Relaxed surfaces of Co5Al6 (Immm)

Miller indices refer to the conventional cell with roughly a = 4.0 Å, b = 5.6 Å, c = 12.1 Å. A slab's termination, or an adsorbate's site, needn't be the most stable one. Unless it was free, the lattice is the bulk crystal's, which may come from another functional.

A (001) slab (24 Al and 20 Co atoms), relaxed in RPBE:
44
Lattice="5.6538 0 0 0 8.1476 0 0 0 24.3235" pbc="T T F"
Al 1.412 2.037 6.989
Al 4.241 2.037 6.989
Al 1.412 6.111 6.989
Al 4.241 6.111 6.989
Co 0 0 7.089
Co 0 4.074 7.089
Co 2.827 0 7.228
Co 2.827 4.074 7.228
Co 2.827 2.036 9.128
Al 1.341 4.073 9.117
Al 4.313 4.073 9.117
Co 2.827 6.11 9.128
Al 1.341 8.147 9.117
Al 4.313 8.147 9.117
Co 2.827 -0.001 11.103
Al 1.381 2.036 11.109
Al 4.273 2.036 11.109
Co 2.827 4.073 11.103
Al 1.381 6.11 11.109
Al 4.273 6.11 11.109
Co 0 4.073 11.201
Co 0 8.147 11.201
Co 2.827 2.036 13.123
Co 2.827 6.11 13.123
Co 0 2.036 13.221
Al 1.446 4.073 13.214
Al 4.208 4.073 13.214
Co 0 6.109 13.221
Al 1.446 8.146 13.214
Al 4.208 8.146 13.214
Al 1.486 2.036 15.207
Al 4.168 2.036 15.207
Co 0 4.073 15.196
Al 1.486 6.11 15.207
Al 4.168 6.11 15.207
Co 0 8.146 15.196
Co 0 2.034 17.096
Co 0 6.108 17.096
Co 2.827 2.035 17.234
Co 2.827 6.109 17.234
Al 1.414 4.072 17.335
Al 4.239 4.072 17.335
Al 1.414 8.145 17.335
Al 4.239 8.145 17.335

A (001) slab with H added as an adsorbate (48 Al, 40 Co and 1 H atoms), relaxed in RPBE with the first 44 atoms held:
89
Lattice="5.6538 8.1476 0 -5.6538 8.1476 0 0 0 24.3235" pbc="T T F"
Al -1.412 2.037 5.739
Al 1.412 2.037 5.739
Al -4.241 6.111 5.739
Al -1.412 6.111 5.739
Al 1.412 6.111 5.739
Al 4.241 6.111 5.739
Al -1.412 10.185 5.739
Al 1.412 10.185 5.739
Co 0 0 5.839
Co 0 4.074 5.839
Co 0 8.147 5.839
Co 0 12.221 5.839
Co -2.827 4.074 5.978
Co 2.827 4.074 5.978
Co -2.827 8.148 5.978
Co 2.827 8.148 5.978
Al -1.341 4.073 7.867
Al 1.341 4.073 7.867
Co -2.827 6.11 7.878
Co 2.827 6.11 7.878
Al -4.313 8.147 7.867
Al -1.341 8.147 7.867
Al 1.341 8.147 7.867
Al 4.313 8.147 7.867
Co -2.827 10.184 7.878
Co 2.827 10.184 7.878
Al -1.341 12.22 7.867
Al 1.341 12.22 7.867
Al -1.381 2.036 9.859
Al 1.381 2.036 9.859
Co -2.827 4.073 9.853
Co 2.827 4.073 9.853
Al -1.381 6.11 9.859
Al 1.381 6.11 9.859
Co -2.827 8.147 9.853
Co 2.827 8.147 9.853
Al -1.381 10.184 9.859
Al 1.381 10.184 9.859
Al -1.381 14.257 9.859
Al 1.381 14.257 9.859
Co 0 -0.001 9.951
Co 0 4.073 9.951
Co 0 8.147 9.951
Co 0 12.22 9.951
Co -2.826 6.107 11.876
Co 2.828 6.107 11.88
Co -2.827 10.181 11.873
Co 2.827 10.181 11.873
Co -0.001 2.032 11.972
Al -1.445 4.07 11.964
Al 1.444 4.072 11.964
Co 0.001 6.107 11.972
Al -4.208 8.145 11.963
Al -1.445 8.144 11.964
Al 1.444 8.142 11.964
Al 4.209 8.143 11.966
Co 0 10.181 11.973
Al -1.445 12.218 11.966
Al 1.445 12.217 11.964
Co -0.003 14.254 11.969
Co -0.002 4.074 13.946
Al -4.169 6.104 13.946
Co -5.648 8.145 13.946
Co -0.002 8.137 13.947
Co 0.003 12.213 13.947
Al -1.49 6.106 13.958
Al 1.487 6.105 13.965
Al 4.179 6.107 13.973
Al -4.166 10.194 13.956
Al -1.487 10.179 13.956
Al 1.487 10.166 13.957
Al 4.168 10.179 13.956
Co -0.006 2.037 15.84
Co -0.028 6.104 15.848
Co -0.008 10.167 15.841
Co 0.066 14.244 15.874
Co -2.867 6.103 16.034
Co 2.828 6.104 15.996
Co -2.815 10.192 15.988
Co 2.84 10.158 15.988
Al -1.422 4.065 16.089
Al 1.412 4.07 16.081
Al -1.424 8.141 16.089
Al 1.412 8.136 16.082
Al 4.263 8.128 16.101
Al -4.232 8.185 16.056
Al -1.394 12.225 16.103
Al 1.425 12.167 16.056
H -4.306 6.274 16.95

A (001) slab with H added as an adsorbate (48 Al, 40 Co and 1 H atoms), relaxed in RPBE with the first 44 atoms held:
89
Lattice="5.6538 8.1476 0 -5.6538 8.1476 0 0 0 24.3235" pbc="T T F"
Al -1.412 2.037 5.739
Al 1.412 2.037 5.739
Al -4.241 6.111 5.739
Al -1.412 6.111 5.739
Al 1.412 6.111 5.739
Al 4.241 6.111 5.739
Al -1.412 10.185 5.739
Al 1.412 10.185 5.739
Co 0 0 5.839
Co 0 4.074 5.839
Co 0 8.147 5.839
Co 0 12.221 5.839
Co -2.827 4.074 5.978
Co 2.827 4.074 5.978
Co -2.827 8.148 5.978
Co 2.827 8.148 5.978
Al -1.341 4.073 7.867
Al 1.341 4.073 7.867
Co -2.827 6.11 7.878
Co 2.827 6.11 7.878
Al -4.313 8.147 7.867
Al -1.341 8.147 7.867
Al 1.341 8.147 7.867
Al 4.313 8.147 7.867
Co -2.827 10.184 7.878
Co 2.827 10.184 7.878
Al -1.341 12.22 7.867
Al 1.341 12.22 7.867
Al -1.381 2.036 9.859
Al 1.381 2.036 9.859
Co -2.827 4.073 9.853
Co 2.827 4.073 9.853
Al -1.381 6.11 9.859
Al 1.381 6.11 9.859
Co -2.827 8.147 9.853
Co 2.827 8.147 9.853
Al -1.381 10.184 9.859
Al 1.381 10.184 9.859
Al -1.381 14.257 9.859
Al 1.381 14.257 9.859
Co 0 -0.001 9.951
Co 0 4.073 9.951
Co 0 8.147 9.951
Co 0 12.22 9.951
Co -2.83 6.107 11.876
Co 2.83 6.107 11.876
Co -2.826 10.182 11.872
Co 2.826 10.182 11.872
Co 0 2.033 11.968
Al -1.446 4.071 11.961
Al 1.446 4.071 11.961
Co 0 6.107 11.97
Al -4.207 8.144 11.964
Al -1.445 8.144 11.964
Al 1.445 8.144 11.964
Al 4.207 8.144 11.964
Co 0 10.184 11.977
Al -1.443 12.219 11.969
Al 1.443 12.219 11.969
Co 0 14.256 11.971
Co 0 0.002 13.941
Co 0 4.073 13.939
Co 0 8.136 13.947
Al -4.17 6.109 13.967
Al -1.487 6.102 13.957
Al 1.487 6.102 13.957
Al 4.17 6.109 13.967
Al -4.164 10.186 13.951
Al -1.485 10.175 13.961
Al 1.485 10.175 13.961
Al 4.164 10.186 13.951
Co 0 12.225 13.962
Co 0 2.007 15.825
Co 0 6.092 15.849
Co 0 10.159 15.848
Co 0 14.228 15.886
Co -2.807 6.083 15.982
Co 2.807 6.083 15.982
Co -2.833 10.155 15.99
Co 2.833 10.155 15.99
Al -1.407 4.044 16.078
Al 1.407 4.044 16.078
Al -4.256 8.118 16.084
Al -1.418 8.129 16.079
Al 1.418 8.129 16.079
Al 4.256 8.118 16.084
Al -1.417 12.194 16.092
Al 1.417 12.194 16.092
H 0 15.031 17.214

A (001) slab with S added as an adsorbate (48 Al, 40 Co and 1 S atoms), relaxed in RPBE with the first 44 atoms held:
89
Lattice="5.6538 8.1476 0 -5.6538 8.1476 0 0 0 24.3235" pbc="T T F"
Al -1.412 2.037 5.739
Al 1.412 2.037 5.739
Al -4.241 6.111 5.739
Al -1.412 6.111 5.739
Al 1.412 6.111 5.739
Al 4.241 6.111 5.739
Al -1.412 10.185 5.739
Al 1.412 10.185 5.739
Co 0 0 5.839
Co 0 4.074 5.839
Co 0 8.147 5.839
Co 0 12.221 5.839
Co -2.827 4.074 5.978
Co 2.827 4.074 5.978
Co -2.827 8.148 5.978
Co 2.827 8.148 5.978
Al -1.341 4.073 7.867
Al 1.341 4.073 7.867
Co -2.827 6.11 7.878
Co 2.827 6.11 7.878
Al -4.313 8.147 7.867
Al -1.341 8.147 7.867
Al 1.341 8.147 7.867
Al 4.313 8.147 7.867
Co -2.827 10.184 7.878
Co 2.827 10.184 7.878
Al -1.341 12.22 7.867
Al 1.341 12.22 7.867
Al -1.381 2.036 9.859
Al 1.381 2.036 9.859
Co -2.827 4.073 9.853
Co 2.827 4.073 9.853
Al -1.381 6.11 9.859
Al 1.381 6.11 9.859
Co -2.827 8.147 9.853
Co 2.827 8.147 9.853
Al -1.381 10.184 9.859
Al 1.381 10.184 9.859
Al -1.381 14.257 9.859
Al 1.381 14.257 9.859
Co 0 -0.001 9.951
Co 0 4.073 9.951
Co 0 8.147 9.951
Co 0 12.22 9.951
Co -2.828 6.107 11.879
Co 2.821 6.107 11.881
Co -2.825 10.178 11.87
Co 2.825 10.181 11.869
Co 0 2.034 11.968
Al -1.445 4.072 11.965
Al 1.445 4.07 11.969
Co 0.005 6.107 11.975
Al -4.208 8.142 11.961
Al -1.44 8.14 11.977
Al 1.444 8.144 11.971
Al 4.206 8.144 11.962
Co -0.001 10.179 11.971
Al -1.448 12.217 11.962
Al 1.445 12.218 11.963
Co -0.003 14.254 11.97
Al 4.165 6.103 13.945
Co 5.651 8.142 13.942
Al -4.169 10.175 13.946
Al 4.165 10.182 13.948
Co -0.003 12.215 13.941
Co 0.001 4.074 13.951
Al -4.179 6.105 13.967
Al -1.495 6.107 13.958
Al 1.482 6.106 13.989
Co 0.016 8.131 13.979
Al -1.491 10.173 13.953
Al 1.485 10.178 13.951
Co 0 2.026 15.832
Co -0.007 10.176 15.833
Co -0.053 14.246 15.845
Co -0.036 6.065 15.912
Co -2.84 6.099 15.99
Co -2.849 10.171 15.984
Co 2.814 10.178 15.975
Al -1.432 4.041 16.072
Al 1.41 4.03 16.078
Co 2.859 6.084 16.1
Al -4.26 8.13 16.081
Al -1.436 8.155 16.06
Al 4.232 8.162 16.068
Al -1.422 12.185 16.082
Al 1.395 12.215 16.075
Al 1.39 8.199 16.182
S 1.316 6.318 17.666

A (001) slab with S added as an adsorbate (48 Al, 40 Co and 1 S atoms), relaxed in RPBE with the first 44 atoms held:
89
Lattice="5.6538 8.1476 0 -5.6538 8.1476 0 0 0 24.3235" pbc="T T F"
Al -1.412 2.037 5.739
Al 1.412 2.037 5.739
Al -4.241 6.111 5.739
Al -1.412 6.111 5.739
Al 1.412 6.111 5.739
Al 4.241 6.111 5.739
Al -1.412 10.185 5.739
Al 1.412 10.185 5.739
Co 0 0 5.839
Co 0 4.074 5.839
Co 0 8.147 5.839
Co 0 12.221 5.839
Co -2.827 4.074 5.978
Co 2.827 4.074 5.978
Co -2.827 8.148 5.978
Co 2.827 8.148 5.978
Al -1.341 4.073 7.867
Al 1.341 4.073 7.867
Co -2.827 6.11 7.878
Co 2.827 6.11 7.878
Al -4.313 8.147 7.867
Al -1.341 8.147 7.867
Al 1.341 8.147 7.867
Al 4.313 8.147 7.867
Co -2.827 10.184 7.878
Co 2.827 10.184 7.878
Al -1.341 12.22 7.867
Al 1.341 12.22 7.867
Al -1.381 2.036 9.859
Al 1.381 2.036 9.859
Co -2.827 4.073 9.853
Co 2.827 4.073 9.853
Al -1.381 6.11 9.859
Al 1.381 6.11 9.859
Co -2.827 8.147 9.853
Co 2.827 8.147 9.853
Al -1.381 10.184 9.859
Al 1.381 10.184 9.859
Al -1.381 14.257 9.859
Al 1.381 14.257 9.859
Co 0 -0.001 9.951
Co 0 4.073 9.951
Co 0 8.147 9.951
Co 0 12.22 9.951
Co -2.83 6.109 11.871
Co 2.83 6.109 11.871
Co -2.826 10.182 11.873
Co 2.826 10.182 11.873
Co 0 2.03 11.979
Al -1.447 4.067 11.965
Al 1.447 4.067 11.965
Co 0 6.099 11.969
Al -4.211 8.148 11.972
Al -1.447 8.145 11.962
Al 1.447 8.145 11.962
Al 4.211 8.148 11.972
Co 0 10.186 11.968
Al -1.446 12.221 11.965
Al 1.446 12.221 11.965
Co 0 14.258 11.973
Al -1.479 6.104 13.949
Al 1.479 6.104 13.949
Co 0 8.144 13.939
Co 0 0.011 13.986
Co 0 4.047 13.953
Al -4.164 6.116 13.955
Al 4.164 6.116 13.955
Al -4.162 10.18 13.97
Al -1.479 10.186 13.952
Al 1.479 10.186 13.952
Al 4.162 10.18 13.97
Co 0 12.232 13.952
Co 0 6.099 15.845
Co 0 10.173 15.849
Co 0 14.217 15.843
Co 0 2.051 15.9
Co -2.81 6.085 15.967
Co 2.81 6.085 15.967
Co -2.792 10.197 15.967
Co 2.792 10.197 15.967
Al -1.418 4.072 16.058
Al 1.418 4.072 16.058
Al -4.168 8.121 16.062
Al -1.4 8.135 16.074
Al 1.4 8.135 16.074
Al 4.168 8.121 16.062
Al -1.407 12.21 16.09
Al 1.407 12.21 16.09
S 0 0.634 17.724
